Relaxed structures from a DFT study of the N vacancy at the threading edge (a-type) dislocation in AlN (P63mc)

They can include metastable forms and reference structures, such as a clean host or a free molecule. Learned potentials proposed many of the starting structures, and made any amorphous part.

The defect in the dipole's cell (Al340N339, charge -3), relaxed in r2SCAN:
679
Lattice="26.4386 0 -0.0002 1.6211 26.9622 -0.0001 0 0 9.9566" pbc="T T T"
Al 20.054 21.621 0.006
N 8.969 9.055 1.826
N 20.694 13.6 1.85
N 22.152 16.289 1.837
N 19.256 16.402 1.835
N 25.037 16.463 1.849
N 23.362 19.066 1.819
N 24.364 21.908 1.836
N 18.937 0.145 1.899
N 22.213 0.135 1.896
N 15.609 0.331 1.902
N 25.543 0.297 1.892
N 2.42 0.47 1.894
N 12.284 0.548 1.901
N 5.722 0.628 1.898
N 8.998 0.674 1.901
N 20.581 2.798 1.896
N 23.818 2.832 1.896
N 17.343 2.865 1.9
N 0.667 2.968 1.896
N 14.043 3.044 1.903
N 3.983 3.141 1.899
N 7.338 3.329 1.903
N 10.688 3.281 1.905
N 19.018 5.494 1.895
N 22.191 5.473 1.893
N 25.379 5.535 1.895
N 15.82 5.601 1.901
N 2.174 5.678 1.9
N 12.543 5.815 1.911
N 5.474 5.898 1.909
N 8.959 6.254 1.935
N 20.655 8.176 1.883
N 23.715 8.193 1.884
N 17.611 8.252 1.885
N 26.765 8.301 1.886
N 14.617 8.421 1.885
N 3.323 8.493 1.883
N 11.735 8.7 1.865
N 6.19 8.781 1.859
N 19.195 10.93 1.871
N 22.177 10.888 1.871
N 25.156 10.968 1.875
N 16.249 11.091 1.876
N 1.664 11.15 1.88
N 13.349 11.332 1.876
N 4.569 11.393 1.875
N 7.471 11.621 1.863
N 10.465 11.596 1.864
N 23.64 13.632 1.86
N 17.768 13.756 1.862
N 26.562 13.816 1.872
N 3.035 14.044 1.877
N 14.868 13.997 1.873
N 5.969 14.238 1.875
N 11.951 14.212 1.873
N 8.964 14.295 1.874
N 1.504 16.705 1.872
N 16.38 16.667 1.858
N 4.456 16.883 1.877
N 13.45 16.863 1.873
N 7.453 16.974 1.879
N 10.465 16.967 1.878
N 18.068 19.305 1.853
N 26.304 19.351 1.862
N 2.867 19.523 1.877
N 15.051 19.511 1.871
N 5.907 19.632 1.882
N 12.019 19.629 1.881
N 8.965 19.67 1.884
N 19.994 21.86 1.854
N 16.829 22.091 1.873
N 27.543 22.105 1.875
N 4.257 22.242 1.884
N 7.404 22.324 1.888
N 10.544 22.329 1.888
N 13.682 22.252 1.886
N 22.222 24.354 1.897
N 18.77 24.581 1.899
N 25.633 24.588 1.884
N 2.502 24.775 1.887
N 15.452 24.803 1.893
N 5.758 24.917 1.892
N 12.202 24.948 1.894
N 8.984 24.985 1.894
Al 20.671 15.393 2.437
Al 24.907 18.243 2.443
Al 18.41 21.094 2.45
Al 18.952 1.945 2.475
Al 22.196 1.938 2.473
Al 15.664 2.115 2.479
Al 25.485 2.081 2.475
Al 2.357 2.253 2.477
Al 12.338 2.339 2.481
Al 5.689 2.426 2.478
Al 9.008 2.481 2.479
Al 20.597 4.593 2.478
Al 23.792 4.628 2.478
Al 17.399 4.659 2.48
Al 0.585 4.754 2.48
Al 14.15 4.829 2.486
Al 3.865 4.922 2.483
Al 7.244 5.122 2.497
Al 10.825 5.054 2.516
Al 19.107 7.292 2.481
Al 22.187 7.271 2.479
Al 25.271 7.332 2.482
Al 16.053 7.396 2.485
Al 1.898 7.466 2.486
Al 13.054 7.584 2.491
Al 4.89 7.656 2.488
Al 7.696 7.95 2.497
Al 10.204 7.897 2.494
Al 20.673 9.974 2.475
Al 23.685 9.99 2.477
Al 17.677 10.053 2.478
Al 26.68 10.1 2.481
Al 14.725 10.225 2.48
Al 3.196 10.29 2.482
Al 6.095 10.548 2.48
Al 11.822 10.485 2.479
Al 8.963 10.752 2.479
Al 19.194 12.728 2.465
Al 22.169 12.681 2.466
Al 25.141 12.763 2.472
Al 16.259 12.897 2.472
Al 1.639 12.951 2.477
Al 13.354 13.13 2.477
Al 4.556 13.18 2.48
Al 7.48 13.371 2.484
Al 10.444 13.351 2.483
Al 23.621 15.423 2.456
Al 17.766 15.568 2.454
Al 26.543 15.615 2.47
Al 3.024 15.84 2.477
Al 14.875 15.805 2.472
Al 5.975 16.013 2.482
Al 11.942 15.993 2.48
Al 8.962 16.067 2.483
Al 21.91 18.081 2.467
Al 19.472 18.235 2.476
Al 1.409 18.501 2.468
Al 16.515 18.474 2.451
Al 4.411 18.669 2.476
Al 13.519 18.654 2.473
Al 7.446 18.756 2.479
Al 10.49 18.751 2.479
Al 23.101 20.732 2.531
Al 26.029 21.127 2.458
Al 2.714 21.305 2.468
Al 15.238 21.295 2.468
Al 5.849 21.417 2.474
Al 12.105 21.415 2.474
Al 8.979 21.456 2.476
Al 20.39 23.522 2.467
Al 23.99 23.662 2.45
Al 17.071 23.85 2.464
Al 27.331 23.875 2.462
Al 4.16 24.024 2.469
Al 13.806 24.033 2.47
Al 7.386 24.111 2.473
Al 10.59 24.116 2.474
Al 22.182 26.18 2.466
Al 18.858 26.347 2.476
Al 25.53 26.367 2.466
Al 2.417 26.552 2.47
Al 15.535 26.581 2.475
Al 5.721 26.705 2.473
Al 12.245 26.739 2.475
Al 8.991 26.78 2.475
N 10.237 7.816 4.349
N 7.665 7.856 4.347
N 8.959 10.721 4.335
N 20.669 15.335 4.315
N 23.652 15.376 4.333
N 17.73 15.511 4.337
N 25.02 18.195 4.312
N 16.417 18.441 4.335
N 23.19 20.737 4.302
N 18.226 21.097 4.329
N 18.949 1.981 4.388
N 22.203 1.97 4.385
N 25.492 2.115 4.383
N 15.657 2.151 4.391
N 2.36 2.286 4.386
N 12.323 2.377 4.395
N 5.691 2.454 4.392
N 9.003 2.508 4.394
N 20.6 4.609 4.383
N 23.796 4.645 4.382
N 17.4 4.678 4.386
N 0.585 4.774 4.383
N 3.859 4.945 4.389
N 14.147 4.853 4.393
N 7.246 5.148 4.397
N 10.782 5.102 4.4
N 19.112 7.287 4.374
N 22.189 7.268 4.373
N 25.27 7.329 4.374
N 16.063 7.385 4.374
N 1.884 7.457 4.373
N 4.856 7.629 4.367
N 13.079 7.559 4.37
N 17.669 10.029 4.366
N 20.672 9.954 4.364
N 23.691 9.972 4.365
N 26.689 10.08 4.368
N 14.714 10.198 4.369
N 3.203 10.267 4.369
N 6.098 10.518 4.359
N 11.814 10.454 4.362
N 22.175 12.648 4.351
N 19.181 12.691 4.351
N 25.16 12.732 4.358
N 1.662 12.921 4.366
N 16.234 12.859 4.361
N 13.331 13.1 4.365
N 4.572 13.155 4.366
N 7.485 13.348 4.358
N 10.43 13.326 4.358
N 26.578 15.574 4.357
N 3.048 15.813 4.366
N 14.844 15.769 4.362
N 5.986 15.995 4.366
N 11.922 15.969 4.364
N 8.957 16.051 4.366
N 22.098 18.012 4.374
N 19.274 18.142 4.392
N 1.458 18.48 4.359
N 13.474 18.636 4.364
N 4.431 18.657 4.368
N 7.448 18.748 4.371
N 10.473 18.741 4.37
N 26.094 21.135 4.361
N 2.738 21.311 4.373
N 15.179 21.3 4.371
N 5.855 21.423 4.377
N 12.082 21.419 4.376
N 8.973 21.46 4.378
N 20.44 23.606 4.382
N 24.016 23.701 4.37
N 17.047 23.907 4.382
N 27.345 23.908 4.376
N 4.166 24.048 4.38
N 7.386 24.129 4.382
N 10.582 24.135 4.383
N 13.788 24.061 4.382
N 22.19 26.232 4.389
N 18.856 26.391 4.39
N 25.541 26.413 4.379
N 2.425 26.59 4.381
N 15.518 26.628 4.389
N 5.725 26.734 4.385
N 8.989 26.805 4.387
N 12.234 26.77 4.388
Al 12.557 5.819 4.948
Al 5.457 5.905 4.942
Al 8.965 6.303 4.867
Al 8.965 8.996 4.948
Al 22.135 16.281 4.926
Al 19.263 16.397 4.926
Al 25.038 16.446 4.949
Al 16.39 16.664 4.948
Al 23.477 19.052 4.903
Al 17.984 19.327 4.925
Al 26.326 19.338 4.946
Al 24.384 21.903 4.928
Al 22.165 24.35 4.948
Al 18.927 0.147 4.958
Al 22.201 0.145 4.955
Al 15.623 0.332 4.965
Al 25.534 0.319 4.959
Al 2.416 0.494 4.963
Al 5.723 0.646 4.963
Al 12.293 0.561 4.964
Al 9.004 0.686 4.963
Al 20.578 2.804 4.962
Al 23.814 2.846 4.961
Al 17.343 2.874 4.963
Al 0.661 2.989 4.962
Al 14.05 3.057 4.964
Al 3.979 3.163 4.962
Al 7.339 3.348 4.957
Al 10.692 3.304 4.958
Al 19.022 5.498 4.963
Al 22.189 5.48 4.963
Al 25.372 5.545 4.962
Al 15.832 5.606 4.962
Al 2.16 5.688 4.959
Al 17.616 8.247 4.967
Al 20.655 8.175 4.965
Al 23.712 8.192 4.965
Al 26.758 8.296 4.967
Al 14.626 8.408 4.969
Al 3.314 8.479 4.969
Al 6.194 8.744 4.961
Al 11.734 8.669 4.962
Al 19.191 10.925 4.962
Al 22.175 10.885 4.962
Al 25.158 10.96 4.965
Al 1.668 11.135 4.967
Al 16.244 11.079 4.965
Al 13.342 11.314 4.966
Al 4.577 11.373 4.968
Al 7.481 11.595 4.968
Al 10.455 11.57 4.967
Al 20.687 13.602 4.951
Al 23.639 13.627 4.955
Al 17.76 13.751 4.953
Al 26.569 13.798 4.961
Al 3.045 14.026 4.966
Al 14.862 13.984 4.96
Al 5.979 14.221 4.97
Al 11.943 14.196 4.967
Al 8.965 14.282 4.969
Al 1.508 16.689 4.96
Al 4.462 16.871 4.968
Al 13.452 16.852 4.964
Al 7.458 16.966 4.97
Al 10.468 16.959 4.969
Al 2.874 19.516 4.964
Al 15.038 19.505 4.957
Al 5.91 19.629 4.969
Al 12.02 19.625 4.967
Al 8.968 19.668 4.97
Al 20.032 21.649 5
Al 16.832 22.1 4.963
Al 27.548 22.115 4.958
Al 4.256 22.251 4.965
Al 7.406 22.33 4.968
Al 10.55 22.334 4.968
Al 13.69 22.256 4.966
Al 18.816 24.537 4.972
Al 25.61 24.61 4.952
Al 2.491 24.797 4.961
Al 15.473 24.813 4.964
Al 5.757 24.933 4.964
Al 8.99 24.997 4.965
Al 12.214 24.958 4.965
Al 20.75 19.199 5.06
N 11.734 8.7 6.843
N 6.191 8.78 6.837
N 8.969 9.054 6.804
N 19.194 10.925 6.849
N 22.178 10.882 6.849
N 7.472 11.621 6.841
N 10.465 11.596 6.842
N 20.693 13.588 6.83
N 23.649 13.612 6.835
N 17.765 13.749 6.84
N 26.568 13.806 6.849
N 22.168 16.207 6.786
N 19.261 16.353 6.794
N 25.055 16.446 6.836
N 16.381 16.669 6.842
N 23.543 19.018 6.756
N 17.938 19.329 6.803
N 26.366 19.35 6.84
N 15.006 19.514 6.848
N 19.873 21.944 6.826
N 24.391 21.909 6.82
N 18.937 0.15 6.878
N 22.213 0.136 6.874
N 15.604 0.342 6.879
N 25.543 0.297 6.871
N 2.42 0.471 6.872
N 5.722 0.628 6.877
N 12.282 0.55 6.879
N 8.997 0.675 6.879
N 20.582 2.799 6.874
N 23.818 2.832 6.874
N 17.343 2.867 6.878
N 0.667 2.968 6.874
N 14.041 3.047 6.881
N 3.983 3.141 6.877
N 7.338 3.33 6.881
N 10.687 3.282 6.883
N 19.018 5.494 6.873
N 22.191 5.473 6.871
N 25.38 5.534 6.873
N 15.819 5.601 6.88
N 2.174 5.677 6.879
N 12.542 5.816 6.889
N 5.474 5.898 6.887
N 8.959 6.254 6.913
N 20.655 8.174 6.861
N 23.716 8.19 6.862
N 17.611 8.25 6.863
N 26.766 8.298 6.864
N 14.617 8.42 6.863
N 3.324 8.492 6.861
N 25.16 10.96 6.853
N 1.666 11.146 6.858
N 16.248 11.088 6.855
N 13.349 11.331 6.854
N 4.569 11.392 6.854
N 3.038 14.041 6.855
N 14.867 13.995 6.851
N 5.97 14.237 6.853
N 11.951 14.211 6.852
N 8.964 14.295 6.852
N 1.515 16.702 6.851
N 4.461 16.883 6.856
N 13.446 16.862 6.851
N 7.455 16.974 6.858
N 10.464 16.967 6.857
N 2.892 19.526 6.853
N 5.914 19.634 6.86
N 12.004 19.631 6.858
N 8.963 19.671 6.861
N 16.795 22.103 6.854
N 27.554 22.108 6.855
N 4.261 22.245 6.863
N 7.404 22.325 6.866
N 10.539 22.331 6.866
N 13.668 22.257 6.863
N 22.218 24.354 6.876
N 18.754 24.615 6.88
N 25.632 24.588 6.864
N 2.503 24.776 6.866
N 15.446 24.81 6.872
N 5.759 24.918 6.87
N 8.984 24.987 6.872
N 12.2 24.951 6.873
N 20.796 19.02 7.015
Al 19.252 18.142 7.349
Al 19.192 12.72 7.445
Al 22.171 12.672 7.444
Al 20.676 15.37 7.434
Al 23.647 15.386 7.443
Al 17.758 15.549 7.442
Al 26.562 15.6 7.448
Al 14.87 15.802 7.448
Al 22.177 17.946 7.369
Al 1.451 18.5 7.449
Al 23.146 20.664 7.432
Al 18.361 21.099 7.428
Al 26.047 21.123 7.438
Al 2.721 21.306 7.447
Al 15.216 21.298 7.445
Al 23.986 23.655 7.431
Al 17.067 23.857 7.44
Al 27.332 23.877 7.44
Al 4.16 24.026 7.448
Al 13.802 24.036 7.449
Al 22.182 26.181 7.442
Al 25.529 26.367 7.445
Al 2.417 26.553 7.449
Al 18.953 1.949 7.453
Al 22.196 1.938 7.451
Al 15.662 2.122 7.458
Al 25.485 2.081 7.453
Al 2.357 2.254 7.455
Al 12.336 2.341 7.459
Al 5.689 2.426 7.456
Al 9.007 2.482 7.458
Al 20.598 4.593 7.456
Al 23.792 4.627 7.456
Al 17.4 4.661 7.459
Al 0.586 4.753 7.458
Al 14.149 4.83 7.465
Al 3.865 4.922 7.461
Al 7.243 5.122 7.475
Al 10.824 5.055 7.495
Al 19.107 7.291 7.459
Al 22.187 7.27 7.458
Al 25.272 7.33 7.46
Al 16.053 7.395 7.464
Al 1.899 7.465 7.464
Al 13.053 7.584 7.469
Al 4.891 7.655 7.467
Al 7.696 7.95 7.475
Al 10.204 7.897 7.472
Al 20.672 9.971 7.453
Al 23.686 9.986 7.455
Al 17.676 10.05 7.456
Al 26.683 10.096 7.459
Al 14.724 10.224 7.459
Al 3.197 10.288 7.46
Al 6.096 10.548 7.459
Al 11.822 10.485 7.457
Al 8.963 10.752 7.457
Al 25.149 12.751 7.452
Al 1.645 12.946 7.456
Al 16.256 12.892 7.451
Al 13.353 13.13 7.455
Al 4.558 13.179 7.459
Al 7.481 13.37 7.462
Al 10.444 13.35 7.461
Al 3.033 15.836 7.455
Al 5.978 16.012 7.461
Al 11.94 15.991 7.458
Al 8.962 16.066 7.461
Al 25.012 18.226 7.454
Al 16.448 18.483 7.451
Al 4.425 18.669 7.456
Al 13.492 18.653 7.454
Al 7.448 18.755 7.458
Al 10.482 18.75 7.458
Al 5.851 21.418 7.452
Al 12.097 21.416 7.452
Al 8.977 21.456 7.454
Al 20.36 23.545 7.457
Al 7.386 24.112 7.452
Al 10.589 24.118 7.452
Al 18.851 26.367 7.457
Al 15.533 26.586 7.453
Al 5.721 26.706 7.451
Al 12.244 26.741 7.453
Al 8.991 26.781 7.453
Al 20.765 19.31 9.093
N 22.124 17.984 9.234
N 19.259 18.129 9.22
N 23.156 20.721 9.212
N 4.856 7.629 9.345
N 13.079 7.559 9.349
N 10.237 7.816 9.327
N 7.665 7.856 9.325
N 17.67 10.03 9.345
N 20.672 9.955 9.342
N 23.69 9.973 9.344
N 26.688 10.081 9.347
N 14.715 10.199 9.348
N 3.202 10.267 9.348
N 6.098 10.518 9.337
N 11.814 10.454 9.34
N 8.959 10.721 9.314
N 22.174 12.65 9.329
N 19.182 12.693 9.33
N 25.158 12.734 9.338
N 1.66 12.921 9.345
N 16.238 12.863 9.34
N 13.332 13.1 9.344
N 4.572 13.155 9.345
N 7.485 13.348 9.336
N 10.43 13.326 9.336
N 20.67 15.346 9.309
N 23.642 15.38 9.321
N 17.742 15.52 9.324
N 26.576 15.576 9.334
N 3.046 15.814 9.345
N 14.845 15.768 9.337
N 5.985 15.995 9.345
N 11.922 15.97 9.343
N 8.957 16.051 9.344
N 24.994 18.207 9.334
N 16.431 18.445 9.343
N 1.451 18.481 9.342
N 13.478 18.636 9.347
N 4.428 18.658 9.349
N 18.234 21.08 9.326
N 26.077 21.134 9.34
N 15.178 21.299 9.349
N 24.007 23.695 9.348
N 18.949 1.981 9.367
N 22.203 1.969 9.364
N 25.492 2.114 9.361
N 15.657 2.152 9.37
N 2.36 2.286 9.364
N 12.323 2.377 9.374
N 5.691 2.454 9.37
N 9.003 2.508 9.373
N 20.6 4.609 9.361
N 23.796 4.645 9.36
N 17.4 4.678 9.365
N 0.584 4.774 9.362
N 3.859 4.945 9.367
N 14.147 4.853 9.371
N 7.246 5.147 9.375
N 10.782 5.102 9.379
N 19.112 7.287 9.352
N 22.189 7.269 9.352
N 25.269 7.329 9.352
N 16.063 7.386 9.353
N 1.884 7.457 9.351
N 7.447 18.748 9.351
N 10.474 18.741 9.35
N 2.733 21.31 9.352
N 5.853 21.422 9.355
N 12.082 21.419 9.355
N 8.972 21.46 9.356
N 20.438 23.602 9.374
N 17.048 23.902 9.36
N 27.342 23.906 9.354
N 4.165 24.047 9.359
N 7.386 24.129 9.361
N 10.582 24.134 9.361
N 13.788 24.061 9.361
N 22.189 26.232 9.366
N 18.855 26.393 9.373
N 25.539 26.409 9.358
N 2.425 26.589 9.36
N 15.519 26.626 9.368
N 5.724 26.734 9.364
N 8.989 26.805 9.366
N 12.234 26.77 9.367
Al 8.965 6.303 9.846
Al 18.928 0.148 9.937
Al 22.2 0.144 9.933
Al 15.622 0.332 9.944
Al 25.532 0.317 9.937
Al 2.415 0.494 9.941
Al 5.723 0.646 9.942
Al 12.294 0.56 9.943
Al 9.004 0.686 9.942
Al 20.578 2.805 9.941
Al 23.814 2.846 9.939
Al 17.343 2.875 9.942
Al 0.66 2.988 9.94
Al 14.05 3.057 9.943
Al 3.978 3.163 9.94
Al 7.339 3.348 9.935
Al 10.692 3.303 9.937
Al 19.022 5.499 9.942
Al 22.189 5.48 9.941
Al 25.372 5.545 9.94
Al 15.832 5.606 9.94
Al 2.159 5.688 9.937
Al 12.557 5.819 9.927
Al 5.457 5.905 9.92
Al 17.616 8.248 9.945
Al 20.655 8.176 9.943
Al 23.712 8.193 9.944
Al 26.758 8.297 9.945
Al 14.626 8.409 9.948
Al 3.314 8.479 9.947
Al 6.193 8.744 9.939
Al 11.734 8.669 9.941
Al 8.965 8.996 9.926
Al 19.191 10.928 9.941
Al 22.174 10.886 9.941
Al 25.157 10.961 9.944
Al 1.668 11.136 9.946
Al 16.245 11.082 9.944
Al 13.342 11.314 9.945
Al 4.577 11.373 9.947
Al 7.481 11.595 9.946
Al 10.455 11.57 9.945
Al 20.687 13.607 9.931
Al 23.636 13.63 9.938
Al 17.765 13.758 9.936
Al 26.567 13.8 9.942
Al 3.044 14.026 9.945
Al 14.862 13.984 9.94
Al 5.979 14.221 9.948
Al 11.944 14.196 9.946
Al 8.965 14.282 9.947
Al 22.127 16.308 9.929
Al 19.274 16.437 9.918
Al 25.033 16.446 9.93
Al 1.505 16.689 9.941
Al 16.389 16.659 9.928
Al 4.461 16.871 9.948
Al 13.454 16.851 9.943
Al 7.458 16.966 9.949
Al 10.468 16.959 9.948
Al 23.404 19.062 9.909
Al 18.045 19.303 9.925
Al 26.313 19.343 9.93
Al 2.869 19.516 9.945
Al 15.048 19.508 9.942
Al 5.908 19.629 9.949
Al 12.023 19.625 9.948
Al 8.968 19.668 9.949
Al 24.345 21.885 9.886
Al 16.835 22.092 9.938
Al 27.537 22.113 9.936
Al 4.253 22.25 9.944
Al 7.405 22.33 9.946
Al 10.551 22.333 9.946
Al 13.692 22.255 9.945
Al 22.166 24.351 9.924
Al 18.815 24.535 9.945
Al 25.606 24.603 9.928
Al 2.49 24.795 9.939
Al 15.475 24.81 9.941
Al 5.756 24.933 9.943
Al 8.989 24.997 9.944
Al 12.214 24.958 9.943
